Relaxed structures: Pmmn TaNi3(001) on R-3 ZnPtF6(01-12)

4 cells of TaNi3(001) on 3 of ZnPtF6(01-12), with [010] along [2-1-10]; the film is strained by −3.1% and −3.8% in the plane and +3.3% along its normal. The learned potential PET-MAD placed the film on the substrate, for up to three pairs of terminations. DFT then relaxed up to 6 Å on each side of the interface, with the rest of the substrate held and the rest of the film rigid, and the same atoms of each slab alone.

The strained slab of Pmmn TaNi3(001) alone (72 Ni and 24 Ta atoms), relaxed in r2SCAN+rVV10:
96
Lattice="4.8846 0 0 0 16.1557 0 0 0 25.6" pbc="T T F"
Ni 0.807 1.404 6.554
Ni 3.248 1.403 6.554
Ni 0.804 5.443 6.566
Ni 3.25 5.443 6.566
Ni 0.804 9.479 6.568
Ni 3.25 9.479 6.568
Ni 0.807 13.519 6.553
Ni 3.248 13.519 6.553
Ni 4.47 3.417 7.138
Ni 4.47 11.505 7.135
Ni 4.47 15.539 7.113
Ni 4.469 7.461 7.189
Ta 2.028 3.425 7.521
Ta 2.027 7.46 7.522
Ta 2.028 11.498 7.521
Ta 2.028 15.539 7.516
Ta 4.47 1.395 8.721
Ta 4.47 5.429 8.739
Ta 4.47 9.494 8.739
Ta 4.47 13.526 8.72
Ni 2.028 1.398 9.086
Ni 2.027 5.438 9.092
Ni 2.027 9.484 9.09
Ni 2.028 13.523 9.087
Ni 0.814 3.415 9.772
Ni 3.241 3.415 9.771
Ni 0.812 7.461 9.767
Ni 3.243 7.461 9.766
Ni 0.814 11.507 9.772
Ni 3.241 11.507 9.772
Ni 0.814 15.538 9.772
Ni 3.242 15.538 9.771
Ni 0.785 1.401 11.195
Ni 3.27 1.401 11.195
Ni 0.786 5.441 11.196
Ni 3.269 5.441 11.195
Ni 0.786 9.481 11.195
Ni 3.269 9.481 11.195
Ni 0.785 13.521 11.196
Ni 3.27 13.521 11.195
Ni 4.47 3.422 11.937
Ni 4.47 7.461 11.937
Ni 4.47 11.499 11.937
Ni 4.47 15.538 11.937
Ta 2.028 3.422 12.142
Ta 2.028 7.461 12.142
Ta 2.028 11.5 12.142
Ta 2.028 15.539 12.142
Ta 4.469 1.402 13.479
Ta 4.469 5.441 13.479
Ta 4.469 9.48 13.479
Ta 4.469 13.519 13.479
Ni 2.026 1.403 13.684
Ni 2.026 5.442 13.684
Ni 2.026 9.481 13.684
Ni 2.026 13.52 13.684
Ni 0.828 3.423 14.413
Ni 3.225 3.422 14.412
Ni 0.828 7.462 14.413
Ni 3.225 7.461 14.412
Ni 0.828 11.501 14.413
Ni 3.225 11.5 14.412
Ni 0.828 15.54 14.413
Ni 3.225 15.539 14.412
Ni 0.797 1.403 15.83
Ni 3.258 1.403 15.831
Ni 0.797 5.442 15.83
Ni 3.258 5.442 15.831
Ni 0.797 9.481 15.83
Ni 3.258 9.481 15.831
Ni 0.797 13.52 15.83
Ni 3.258 13.52 15.831
Ni 4.47 3.423 16.501
Ni 4.47 7.462 16.501
Ni 4.47 11.501 16.501
Ni 4.47 15.54 16.501
Ta 2.028 3.423 16.845
Ta 2.028 7.462 16.845
Ta 2.028 11.501 16.845
Ta 2.028 15.54 16.845
Ta 4.471 1.403 18.073
Ta 4.471 5.442 18.073
Ta 4.471 9.481 18.073
Ta 4.471 13.52 18.073
Ni 2.026 1.404 18.401
Ni 2.026 5.443 18.401
Ni 2.026 9.482 18.401
Ni 2.026 13.521 18.401
Ni 0.812 3.421 19.033
Ni 3.239 3.422 19.033
Ni 0.812 7.46 19.033
Ni 3.239 7.461 19.033
Ni 0.812 11.499 19.033
Ni 3.239 11.5 19.033
Ni 0.812 15.538 19.033
Ni 3.239 15.539 19.033
